Relaxed structures from a DFT study of these cases:
- a regular Si-Si bond with added 2 H near the interface of SiO2 on Si(001)
- a regular Si-Si bond near the interface of SiO2 on Si(001)

They can include metastable forms and reference structures, such as a clean host or a free molecule. Learned potentials proposed many of the starting structures, and made any amorphous part.

A periodic cell (H8O86Si166, charge +1, net moment 1 μB), relaxed in r2SCAN:
260
Lattice="12.1738 0 0 0 12.1738 0 -0.3008 0.1299 29.8115" pbc="T T T"
Si 9.391 11.233 0.124
O 3.783 1.368 0.211
O 5.797 6.054 0.157
Si 2.532 8.956 0.389
O 10.385 9.992 0.413
Si 2.227 0.923 0.513
Si 11.839 7.598 0.581
Si 7.118 10.57 0.623
Si 5.265 1.897 0.678
Si 11.879 3.886 0.716
Si 4.333 5.527 0.692
Si 7.266 6.638 0.673
Si 9.516 3.237 0.83
O 9.95 0.193 1.126
Si 2.31 10.979 1.674
Si 6.097 0.071 1.924
Si 1.081 2.421 1.948
Si 8.377 4.967 1.937
Si 3.481 7.349 1.89
Si 10.895 9.345 1.85
Si 12.102 5.827 2.012
Si 7.145 8.601 1.959
Si 4.774 3.701 2.075
Si 9.647 1.38 2.218
Si 0.479 10.38 3.121
Si 4.153 11.555 3.143
Si 2.885 3.111 3.324
Si 10.194 5.545 3.346
Si 1.731 6.636 3.301
Si 5.293 8.012 3.283
Si 9.029 9.062 3.301
Si 7.784 0.684 3.43
Si 6.625 4.288 3.367
Si 11.55 1.792 3.46
Si 3.522 1.202 4.578
Si 5.972 6.162 4.647
Si 1.087 8.55 4.563
Si 10.842 3.689 4.692
Si 2.345 4.896 4.74
Si 4.715 9.81 4.654
Si 8.432 10.944 4.652
Si 12.096 12.087 4.697
Si 7.182 2.488 4.771
Si 9.621 7.324 4.751
Si 1.743 0.587 6.013
Si 5.314 1.836 6.018
Si 4.184 5.513 6.047
Si 11.483 7.961 6.023
Si 2.895 9.155 5.989
Si 6.581 10.364 6.005
Si 10.238 11.547 6.039
Si 9.035 3.071 6.077
Si 0.488 4.305 6.051
Si 7.778 6.724 6.062
Si 9.646 1.222 7.395
Si 1.11 2.441 7.365
Si 4.755 3.664 7.397
Si 8.404 4.896 7.423
Si 12.074 6.132 7.403
Si 3.542 7.345 7.384
Si 7.18 8.553 7.412
Si 10.848 9.75 7.423
Si 2.327 10.961 7.398
Si 5.972 12.193 7.378
Si 7.802 0.634 8.739
Si 11.466 1.85 8.747
Si 2.927 3.066 8.741
Si 4.152 11.573 8.748
Si 6.579 4.265 8.77
Si 10.246 5.515 8.76
Si 1.73 6.719 8.756
Si 5.365 7.933 8.772
Si 9.014 9.14 8.778
Si 0.498 10.386 8.768
Si -0.101 0.048 10.126
Si 3.54 1.24 10.101
Si 7.214 2.453 10.125
Si 10.873 3.685 10.117
Si 2.346 4.888 10.118
Si 5.963 6.089 10.141
Si 9.612 7.302 10.143
Si 1.1 8.542 10.102
Si 4.763 9.764 10.122
Si 8.411 10.994 10.109
Si 1.72 0.656 11.49
Si 5.37 1.841 11.455
Si 9.042 3.097 11.479
Si 0.545 4.269 11.484
Si 4.147 5.487 11.527
Si 7.793 6.675 11.52
Si 11.456 7.92 11.47
Si 2.924 9.136 11.453
Si 6.585 10.395 11.474
Si 10.232 11.623 11.467
Si 9.659 1.292 12.836
Si -0.055 6.096 12.822
Si 7.166 8.546 12.799
Si 10.813 9.765 12.778
Si 2.311 10.96 12.781
Si 5.974 12.223 12.843
Si 1.165 2.477 12.906
Si 4.788 3.633 12.861
Si 8.424 4.861 12.93
Si 3.511 7.342 12.86
Si 8.971 9.196 14.136
Si 0.478 10.325 14.111
Si 4.116 11.551 14.149
Si 7.808 0.749 14.177
Si 11.474 1.895 14.228
Si 10.338 5.504 14.206
Si 5.351 7.977 14.183
Si 3.034 3.005 14.299
Si 6.561 4.224 14.296
Si 1.719 6.69 14.267
Si 9.709 7.4 15.448
Si -0.117 12.153 15.446
Si 5.957 6.163 15.506
Si 8.348 11.064 15.451
Si 3.574 1.099 15.649
Si 2.498 4.885 15.613
Si 1.035 8.543 15.571
Si 4.752 9.783 15.567
Si 10.903 3.702 15.657
Si 7.135 2.394 15.769
Si 7.928 6.598 16.672
Si 10.257 11.438 16.745
Si 1.759 0.108 16.841
Si 6.418 10.935 16.797
Si 8.871 3.558 16.923
Si 0.672 4.316 16.934
Si 11.237 8.462 16.916
Si 2.811 9.35 16.852
Si 5.522 1.058 17.021
Si 4.294 5.571 17.045
O 8.274 5.072 17.146
O 10.712 9.955 17.276
O 2.301 10.819 17.349
O 0.38 5.79 17.565
H 4.788 4.339 17.732
H 10.007 0.149 17.913
O 7.831 7.638 17.922
O 1.263 0.781 18.236
O 1.029 3.366 18.214
O 3.053 8.416 18.189
O 6.866 10.17 18.19
O 11.357 7.845 18.422
O 9.204 3.121 18.466
Si 4.134 7.298 18.692
Si 11.723 6.334 18.839
Si 7.016 8.688 18.835
O 10.376 5.47 18.984
O 5.526 8.082 18.984
Si 1.582 2.115 19.078
Si 4.608 1.379 19.23
O 3.195 2.22 19.257
Si 9.668 4.169 19.627
O 4.333 12.054 19.829
O 0.471 6.275 20.144
O 5.631 2.173 20.206
O 3.716 6.713 20.171
O 7.833 8.836 20.215
O 0.795 2.007 20.488
O 10.767 3.435 20.518
O 8.422 4.692 20.484
H 2.153 11.038 20.639
O 6.079 5.744 20.831
O 8.025 1.513 21.066
H 2.389 7.987 21.124
O 8.71 11.178 21.131
Si 3.489 11.421 21.089
O 10.604 0.891 21.165
Si 11.541 2.222 21.219
Si 4.711 6.37 21.431
Si 6.576 2.061 21.518
Si 8.148 9.718 21.537
Si 7.281 4.958 21.572
Si 0.552 6.875 21.642
Si 9.114 0.47 21.658
O 4.253 10.127 21.69
O 1.681 8.02 21.774
O 11.287 7.511 21.999
O 6.747 3.541 22.148
O 3.389 0.376 22.248
O 5.067 7.723 22.223
O 4.025 5.266 22.386
O 6.766 9.814 22.359
O 9.268 9.056 22.473
O 5.906 1.089 22.637
O 0.827 5.615 22.621
Si 5.265 9.278 22.608
O 11.764 2.683 22.753
O 7.765 5.867 22.826
Si 4.393 1.159 23.238
O 3.954 2.708 23.21
O 9.96 4.608 23.249
Si 10.443 8.217 23.166
O 9.008 0.567 23.276
Si 3.904 4.248 23.641
Si 10.989 3.539 23.89
Si 8.955 5.692 23.912
O 9.746 7.09 24.12
O 11.456 9.122 24.069
Si 1.098 5.3 24.175
O 4.998 9.447 24.205
O 2.472 4.489 24.343
O 11.315 0.315 24.402
Si 9.842 0.957 24.596
O 4.334 0.485 24.718
O 10.075 2.547 24.786
O -0.089 4.353 24.761
O 5.055 4.531 24.752
O 1.773 12.127 24.884
O 1.174 6.698 24.972
O 4.898 7.073 25.208
O 8.412 5.168 25.339
Si 5.515 8.545 25.453
O 7.147 8.531 25.502
Si 0.286 12.264 25.506
Si 11.322 9.476 25.653
Si 3.136 0.147 25.755
O 9.713 9.59 25.806
O 9.081 0.411 25.898
Si 4.985 5.637 25.935
O -0.122 10.832 26.165
Si 1.199 7.426 26.411
O 0.346 1.392 26.502
O -0.162 8.304 26.55
O 2.419 8.483 26.471
Si 8.286 9.195 26.452
H 10.547 6.577 26.741
O 3.301 11.019 26.699
O 2.945 1.415 26.759
Si 7.746 4.939 26.794
O 3.698 5.316 26.844
O 6.314 5.684 26.846
O 4.935 9.064 26.882
O 7.637 10.597 26.948
O 7.396 3.393 27.095
Si 3.412 9.501 27.238
Si 8.343 12.031 27.206
Si 1.571 1.966 27.431
O 1.354 6.247 27.535
O 1.741 3.586 27.579
O 8.677 8.138 27.607
O 7.234 0.898 27.749
Si 2.437 5.048 27.806
O 8.736 5.523 27.95
Si 9.677 6.872 27.863
Si 7.242 2.397 28.353
O 9.404 11.82 28.41
O 3.09 9.39 28.832
O 1.243 1.252 28.858
H -0.159 4.28 29.133
O 5.858 2.538 29.204
O 10.538 7.204 29.202
H 6.036 10.47 29.191
O 8.518 2.694 29.305
O 3 5.174 29.325
H 7.656 7.16 29.269
O 0.759 8.428 29.806

A periodic cell (H8O86Si166, charge +2), relaxed in r2SCAN:
260
Lattice="12.1738 0 0 0 12.1738 0 -0.3008 0.1299 29.8115" pbc="T T T"
Si 9.406 11.229 0.113
O 3.792 1.367 0.212
O 5.801 6.05 0.152
Si 2.541 8.95 0.37
O 10.393 9.981 0.406
Si 2.235 0.925 0.498
Si 11.845 7.588 0.567
Si 7.13 10.57 0.609
Si 5.278 1.895 0.663
Si 11.883 3.884 0.702
Si 4.336 5.522 0.677
Si 7.272 6.637 0.655
Si 9.52 3.23 0.816
O 9.968 0.181 1.126
Si 2.32 10.976 1.671
Si 10.901 9.338 1.843
Si 6.108 0.067 1.916
Si 1.085 2.423 1.943
Si 8.384 4.964 1.923
Si 3.49 7.347 1.886
Si 7.153 8.601 1.948
Si 12.11 5.821 2.012
Si 4.783 3.699 2.069
Si 9.657 1.374 2.208
Si 0.488 10.372 3.111
Si 4.164 11.552 3.132
Si 2.894 3.105 3.315
Si 10.199 5.539 3.337
Si 1.74 6.633 3.292
Si 5.303 8.01 3.272
Si 9.036 9.055 3.292
Si 7.794 0.679 3.421
Si 6.635 4.286 3.357
Si 11.557 1.79 3.453
Si 3.536 1.197 4.574
Si 5.979 6.157 4.642
Si 1.098 8.549 4.562
Si 4.727 9.808 4.648
Si 8.443 10.94 4.646
Si 10.849 3.685 4.69
Si 2.351 4.889 4.736
Si 9.628 7.32 4.745
Si 12.107 12.083 4.689
Si 7.193 2.484 4.764
Si 1.753 0.583 6.004
Si 5.326 1.835 6.012
Si 0.496 4.302 6.046
Si 4.192 5.508 6.04
Si 11.491 7.957 6.015
Si 2.908 9.154 5.982
Si 6.591 10.361 5.998
Si 10.249 11.545 6.031
Si 9.043 3.068 6.072
Si 7.786 6.72 6.055
Si 9.655 1.22 7.39
Si 1.12 2.436 7.36
Si 4.764 3.66 7.394
Si 8.412 4.893 7.419
Si 12.081 6.131 7.399
Si 3.553 7.342 7.379
Si 7.19 8.552 7.407
Si 10.859 9.748 7.417
Si 2.34 10.96 7.394
Si 5.984 12.193 7.373
Si 7.811 0.634 8.733
Si 11.475 1.849 8.741
Si 2.937 3.062 8.736
Si 1.741 6.716 8.749
Si 4.162 11.573 8.743
Si 6.589 4.263 8.765
Si 10.256 5.512 8.754
Si 5.376 7.93 8.767
Si 9.023 9.141 8.771
Si 0.507 10.386 8.761
Si -0.09 0.047 10.119
Si 3.551 1.238 10.1
Si 7.223 2.451 10.122
Si 10.883 3.683 10.111
Si 2.355 4.885 10.111
Si 5.973 6.086 10.135
Si 9.621 7.302 10.133
Si 1.112 8.541 10.093
Si 4.775 9.764 10.116
Si 8.423 10.995 10.103
Si 2.933 9.135 11.448
Si 1.728 0.655 11.485
Si 5.381 1.841 11.452
Si 9.055 3.095 11.473
Si 0.557 4.266 11.477
Si 4.16 5.482 11.521
Si 7.805 6.675 11.515
Si 11.465 7.921 11.461
Si 6.595 10.399 11.469
Si 10.24 11.627 11.461
Si 9.67 1.293 12.835
Si -0.044 6.097 12.807
Si 3.524 7.338 12.848
Si 7.176 8.548 12.787
Si 10.825 9.767 12.764
Si 2.323 10.96 12.774
Si 5.987 12.225 12.842
Si 1.176 2.476 12.902
Si 4.798 3.631 12.859
Si 8.437 4.859 12.92
Si 8.981 9.202 14.13
Si 0.482 10.329 14.107
Si 4.124 11.552 14.145
Si 7.819 0.753 14.178
Si 11.485 1.901 14.225
Si 10.354 5.503 14.201
Si 5.364 7.978 14.179
Si 3.043 3.003 14.296
Si 6.58 4.22 14.289
Si 1.73 6.686 14.26
Si 9.722 7.404 15.429
Si 8.355 11.064 15.446
Si -0.109 12.158 15.442
Si 5.97 6.157 15.487
Si 3.585 1.099 15.647
Si 2.511 4.885 15.607
Si 1.044 8.54 15.553
Si 4.761 9.783 15.558
Si 10.921 3.709 15.656
Si 7.151 2.398 15.774
Si 7.94 6.604 16.667
Si 10.263 11.443 16.742
Si 1.768 0.108 16.84
Si 6.423 10.94 16.8
Si 8.892 3.567 16.929
Si 0.687 4.324 16.945
Si 11.246 8.464 16.916
Si 2.817 9.344 16.852
Si 5.532 1.064 17.022
Si 4.31 5.573 17.031
O 8.298 5.084 17.14
O 10.727 9.96 17.261
O 2.305 10.814 17.34
O 0.401 5.796 17.579
H 4.8 4.333 17.707
H 10.014 0.15 17.913
O 7.833 7.654 17.9
O 1.272 0.778 18.234
O 1.036 3.361 18.213
O 3.054 8.406 18.18
O 6.869 10.177 18.189
O 11.371 7.853 18.418
O 9.234 3.139 18.468
Si 4.137 7.286 18.687
Si 7.015 8.691 18.831
Si 11.754 6.351 18.86
O 10.413 5.481 19.02
O 5.525 8.086 18.965
Si 1.59 2.112 19.081
Si 4.616 1.38 19.233
O 3.203 2.219 19.252
Si 9.689 4.178 19.645
O 4.335 12.05 19.817
O 0.527 6.342 20.148
O 3.737 6.645 20.125
O 5.639 2.169 20.207
O 7.842 8.826 20.203
O 0.803 2 20.488
O 10.78 3.431 20.532
O 8.432 4.697 20.483
H 2.162 11.031 20.639
O 6.078 5.725 20.841
O 8.031 1.494 21.052
O 8.726 11.161 21.119
Si 3.503 11.422 21.085
O 10.612 0.879 21.157
Si 11.549 2.209 21.225
Si 4.695 6.355 21.416
H 1.96 8.632 21.4
Si 6.59 2.053 21.517
Si 8.151 9.707 21.529
Si 9.121 0.456 21.648
Si 7.286 4.953 21.575
Si 0.585 6.864 21.677
O 4.236 10.115 21.688
O 11.318 7.542 21.968
O 1.815 7.871 21.965
O 3.395 0.375 22.238
O 6.772 3.528 22.151
O 5.072 7.713 22.192
O 6.76 9.813 22.333
O 4.014 5.26 22.387
O 9.264 9.037 22.47
O 5.914 1.079 22.631
O 0.799 5.582 22.632
Si 5.265 9.26 22.591
O 11.771 2.659 22.762
O 7.778 5.861 22.828
Si 4.402 1.156 23.232
O 3.962 2.701 23.201
O 9.968 4.586 23.247
Si 10.457 8.213 23.15
O 9.011 0.551 23.264
Si 3.902 4.241 23.637
Si 10.99 3.515 23.895
Si 8.973 5.681 23.905
O 9.784 7.07 24.101
O 11.463 9.124 24.057
Si 1.093 5.271 24.185
O 5.005 9.429 24.189
O 2.47 4.467 24.345
O 11.313 0.296 24.397
Si 9.838 0.937 24.588
O 4.337 0.475 24.709
O 5.054 4.517 24.749
O 10.07 2.526 24.787
O -0.091 4.324 24.776
O 1.774 12.121 24.873
O 1.17 6.674 24.975
O 4.91 7.06 25.202
O 8.432 5.171 25.339
Si 5.523 8.534 25.44
O 7.154 8.522 25.494
Si 0.287 12.254 25.499
Si 11.327 9.47 25.644
Si 3.138 0.14 25.744
O 9.717 9.584 25.794
O 9.073 0.387 25.886
Si 4.993 5.625 25.929
O -0.114 10.822 26.163
Si 1.198 7.417 26.404
Si 8.296 9.18 26.444
O 0.347 1.384 26.494
O -0.165 8.293 26.541
O 2.416 8.476 26.46
O 2.948 1.409 26.749
H 10.571 6.538 26.739
O 3.301 11.014 26.691
Si 7.757 4.927 26.786
O 3.705 5.314 26.845
O 6.322 5.664 26.843
O 4.937 9.056 26.867
O 7.648 10.574 26.964
O 7.413 3.377 27.08
Si 3.415 9.493 27.219
Si 8.348 12.013 27.201
Si 1.574 1.963 27.415
O 1.359 6.246 27.538
O 1.743 3.582 27.571
O 8.697 8.115 27.59
O 7.239 0.88 27.749
Si 2.44 5.044 27.797
Si 9.692 6.847 27.85
O 8.742 5.506 27.951
Si 7.251 2.385 28.338
O 9.418 11.819 28.404
O 1.25 1.254 28.849
O 3.096 9.383 28.819
H -0.145 4.279 29.124
O 5.867 2.534 29.192
H 7.653 7.162 29.247
O 10.546 7.187 29.196
H 6.04 10.469 29.183
O 8.523 2.682 29.298
O 3 5.165 29.322
O 0.765 8.421 29.804

A periodic cell (H8O86Si166, charge +2), relaxed in r2SCAN:
260
Lattice="12.1738 0 0 0 12.1738 0 -0.3008 0.1299 29.8115" pbc="T T T"
Si 9.352 11.248 0.1
O 3.805 1.386 0.178
O 5.592 5.963 0.218
H 9.131 7.049 0.309
Si 2.633 9.004 0.427
O 10.362 10.013 0.384
Si 2.253 0.935 0.489
Si 7.096 6.56 0.531
Si 11.941 7.687 0.492
Si 7.091 10.575 0.586
Si 5.281 1.921 0.66
Si 11.881 3.894 0.701
Si 4.144 5.453 0.75
Si 9.531 3.228 0.862
O 9.924 0.197 1.112
Si 2.341 11.012 1.702
Si 7.14 8.554 1.845
Si 10.908 9.37 1.808
Si 6.098 0.078 1.91
Si 1.075 2.417 1.935
Si 8.305 4.96 1.863
Si 12.07 5.879 1.938
Si 3.448 7.345 1.937
Si 4.721 3.662 2.115
Si 9.649 1.36 2.234
Si 0.481 10.396 3.105
Si 5.315 7.986 3.246
Si 9.016 9.036 3.229
Si 4.17 11.573 3.153
Si 6.598 4.278 3.347
Si 10.15 5.561 3.266
Si 1.672 6.654 3.3
Si 7.777 0.672 3.425
Si 2.848 3.077 3.354
Si 11.555 1.78 3.452
Si 3.518 1.189 4.608
Si 10.822 3.704 4.641
Si 5.966 6.15 4.639
Si 1.064 8.568 4.566
Si 4.732 9.792 4.626
Si 8.426 10.915 4.617
Si 2.31 4.899 4.728
Si 9.604 7.321 4.712
Si 12.1 12.084 4.699
Si 7.173 2.483 4.757
Si 1.736 0.573 6.025
Si 5.314 1.838 6.02
Si 9.032 3.074 6.047
Si 0.459 4.304 6.031
Si 4.166 5.51 6.025
Si 7.775 6.717 6.042
Si 11.457 7.962 6.004
Si 2.9 9.15 5.964
Si 6.583 10.352 5.988
Si 10.227 11.534 6.013
Si 9.639 1.219 7.367
Si 1.095 2.441 7.352
Si 4.744 3.667 7.387
Si 8.401 4.891 7.406
Si 12.056 6.134 7.386
Si 3.536 7.341 7.368
Si 7.178 8.546 7.399
Si 10.836 9.747 7.412
Si 2.333 10.945 7.395
Si 5.976 12.186 7.364
Si 7.801 0.634 8.722
Si 11.455 1.843 8.73
Si 2.917 3.064 8.726
Si 10.239 5.51 8.748
Si 1.722 6.713 8.735
Si 4.154 11.569 8.738
Si 6.576 4.265 8.754
Si 5.361 7.927 8.758
Si 9.006 9.139 8.769
Si 0.492 10.375 8.753
Si -0.102 0.043 10.107
Si 3.538 1.238 10.088
Si 7.21 2.45 10.111
Si 10.868 3.679 10.102
Si 2.34 4.885 10.102
Si 5.961 6.085 10.128
Si 9.606 7.299 10.129
Si 1.098 8.534 10.086
Si 4.766 9.761 10.11
Si 8.412 10.996 10.097
Si 5.368 1.84 11.442
Si 2.922 9.13 11.439
Si 1.716 0.653 11.474
Si 9.041 3.093 11.465
Si 0.543 4.262 11.469
Si 4.148 5.478 11.513
Si 7.792 6.672 11.51
Si 11.453 7.915 11.455
Si 6.585 10.398 11.463
Si 10.231 11.624 11.454
Si 9.662 1.292 12.826
Si -0.055 6.093 12.801
Si 3.515 7.335 12.839
Si 7.166 8.546 12.782
Si 10.816 9.763 12.756
Si 2.313 10.958 12.764
Si 5.976 12.224 12.835
Si 1.167 2.473 12.893
Si 4.789 3.628 12.852
Si 8.425 4.856 12.916
Si 8.974 9.198 14.122
Si 0.475 10.325 14.098
Si 4.113 11.547 14.137
Si 7.81 0.753 14.168
Si 11.478 1.899 14.219
Si 10.344 5.501 14.196
Si 5.354 7.972 14.174
Si 3.035 2.999 14.289
Si 6.571 4.217 14.287
Si 1.722 6.682 14.251
Si 9.712 7.401 15.425
Si 8.348 11.062 15.432
Si -0.115 12.154 15.433
Si 5.962 6.154 15.487
Si 1.038 8.536 15.545
Si 3.579 1.094 15.64
Si 2.507 4.884 15.599
Si 4.749 9.776 15.551
Si 10.917 3.709 15.651
Si 7.148 2.396 15.771
Si 7.932 6.603 16.668
Si 10.255 11.442 16.731
Si 1.764 0.098 16.831
Si 6.415 10.937 16.782
Si 8.892 3.567 16.928
Si 0.687 4.325 16.938
Si 11.24 8.464 16.907
Si 2.81 9.332 16.855
Si 5.529 1.056 17.013
Si 4.303 5.568 17.033
O 8.294 5.083 17.141
O 10.718 9.958 17.25
O 2.298 10.805 17.336
O 0.406 5.794 17.579
H 4.792 4.323 17.699
H 10.004 0.149 17.902
O 7.825 7.652 17.902
O 1.269 0.772 18.223
O 1.048 3.356 18.199
O 3.043 8.391 18.183
O 6.861 10.178 18.172
O 11.374 7.858 18.408
O 9.247 3.143 18.465
Si 4.132 7.278 18.697
Si 7.004 8.697 18.823
Si 11.762 6.359 18.858
O 10.42 5.492 19.021
O 5.514 8.093 18.959
Si 1.601 2.106 19.065
Si 4.625 1.363 19.229
O 3.214 2.204 19.232
Si 9.707 4.18 19.642
O 4.345 12.035 19.826
O 0.539 6.365 20.143
O 3.759 6.634 20.143
O 5.646 2.16 20.198
O 7.824 8.852 20.195
O 0.825 1.996 20.475
O 10.809 3.439 20.518
O 8.451 4.686 20.489
H 2.185 11.007 20.666
O 6.111 5.746 20.843
O 8.039 1.498 21.043
O 10.63 0.895 21.149
O 8.75 11.173 21.129
Si 3.518 11.432 21.11
Si 11.576 2.218 21.215
Si 4.73 6.369 21.431
H 1.927 8.73 21.424
Si 6.596 2.05 21.51
Si 8.159 9.72 21.522
Si 9.14 0.473 21.645
Si 7.305 4.951 21.576
Si 0.631 6.899 21.666
O 4.259 10.159 21.772
O 1.858 7.917 21.927
O 11.373 7.577 21.986
O 6.771 3.527 22.141
O 3.387 0.426 22.22
O 5.099 7.737 22.195
O 4.09 5.275 22.433
O 9.27 9.012 22.431
O 6.786 9.835 22.353
O 5.919 1.074 22.624
O 0.886 5.615 22.61
Si 5.298 9.273 22.632
O 11.822 2.675 22.746
O 7.8 5.848 22.834
Si 10.465 8.226 23.144
Si 4.41 1.163 23.233
O 4.003 2.716 23.242
O 10.004 4.587 23.232
O 9.04 0.597 23.259
Si 3.961 4.255 23.681
Si 11.052 3.54 23.879
Si 9.012 5.683 23.895
O 9.814 7.071 24.083
O 11.39 9.174 24.088
Si 1.159 5.313 24.171
O 5.075 9.403 24.239
O 11.335 0.25 24.39
O 2.524 4.497 24.373
Si 9.893 0.96 24.574
O 4.327 0.444 24.691
O -0.039 4.374 24.746
O 10.162 2.54 24.783
O 5.095 4.507 24.821
O 1.26 6.72 24.946
O 1.768 12.021 24.901
O 4.858 7.04 25.246
O 8.489 5.19 25.338
Si 5.523 8.491 25.503
Si 0.278 12.172 25.517
O 7.152 8.447 25.662
Si 11.264 9.408 25.695
Si 3.141 12.276 25.74
O 9.124 0.443 25.879
O 9.665 9.485 25.924
Si 5.015 5.62 25.997
O -0.163 10.761 26.206
Si 1.183 7.399 26.408
O 0.342 1.314 26.498
O -0.242 8.165 26.496
O 2.347 8.511 26.577
Si 8.213 9.268 26.576
O 2.941 1.385 26.722
O 3.343 11.006 26.714
Si 7.862 5.121 26.814
O 7.546 10.725 26.828
O 6.382 5.77 26.851
O 4.92 9.014 26.916
O 3.776 5.259 26.97
O 7.564 3.595 27.244
Si 8.304 12.116 27.151
Si 3.418 9.496 27.274
Si 1.567 1.922 27.397
O 1.727 3.54 27.53
O 1.363 6.193 27.494
O 7.232 1.042 27.65
Si 2.421 4.993 27.807
O 8.897 5.871 27.844
O 8.508 8.502 27.978
Si 7.295 2.485 28.371
O 9.318 11.838 28.385
Si 9.223 7.234 28.683
O 1.258 1.228 28.843
H 7.087 6.954 28.935
O 10.818 7.453 28.93
O 3.196 9.441 28.889
H -0.178 4.234 29.104
H 6.014 10.524 29.144
O 5.904 2.606 29.228
O 8.568 2.621 29.359
O 2.829 5.088 29.383
O 0.877 8.501 29.805
